YNb3Al8 (R3m)

YNb3Al8 was built from YZr3Al8 (R3m; itself a constructed crystal) by replacing Zr by Nb.

How was it computed?
r2SCAN: meta-GGA DFT, gave the structure
HSE06: hybrid DFT, relaxed for itself
PBEsol: plane-wave DFT, relaxed for itself

Computing times, on virtual CPUs of a shared AMD EPYC server
Method | k-points | One run
r2SCAN | 7×7×7 | 86 s on 1 CPU
PBEsol | 7×7×7 | 44 s on 1 CPU
r2SCAN+SOC | 7×7×7 | 89 s on 2 CPUs
HSE06 | 7×7×7 | 63 s on 8 CPUs
One run is the wall time to compute the 12-atom cell from scratch, at fixed geometry with those k-points, plus any analysis of its bands, orbitals and charges, which differs between methods.

The resistivity is only the part that phonons cause in a perfect, ordered crystal, by the Boltzmann equation with harmonic phonons and no thermal expansion. In tests, half of 74 compounds measured 1.1 to 2 times r2SCAN's value, or 1.2 to 2.1 times PBEsol's, in part from their defects. A quarter measured more, carbides often several times as much, and a few about a third less than was computed. The mean over directions is the inverse of the mean conductivity, and is near a polycrystal's value. HSE06 tends to make a metal's bands too wide and its moments too large, so a GGA is often nearer to measurement.

Where are the atoms?
The crystal is trigonal, R3m (No. 160, hexagonal axes), with a = 5.212 Å, c = 25.720 Å. Its sites are Al 3a (0, 0, 0.3122), 3a (0, 0, 0.8135), 9b (0.0019, 0.5010, 0.0659), 9b (0.3315, 0.1658, 0.2275); Y 3a (0, 0, 0.9996); Nb 3a (0, 0, 0.1275), 3a (0, 0, 0.5019), 3a (0, 0, 0.6169).

What does the calculation predict?
Property | r2SCAN | HSE06 | PBEsol
Formation energy (eV/atom) | −0.378 | −0.374 | −0.312
Volume per atom (Å³) | 16.81 | 16.74 | 16.60
Resistivity from phonons at 300 K (mean over directions), in μΩ cm | 61.7 | n/a | 67.5
Bulk modulus (GPa) | n/a | n/a | 123

It has no band gap in r2SCAN. It has none in HSE06 either.

What is known of its stability?
At 0 K, r2SCAN finds no imaginary vibration in a supercell of 96 atoms.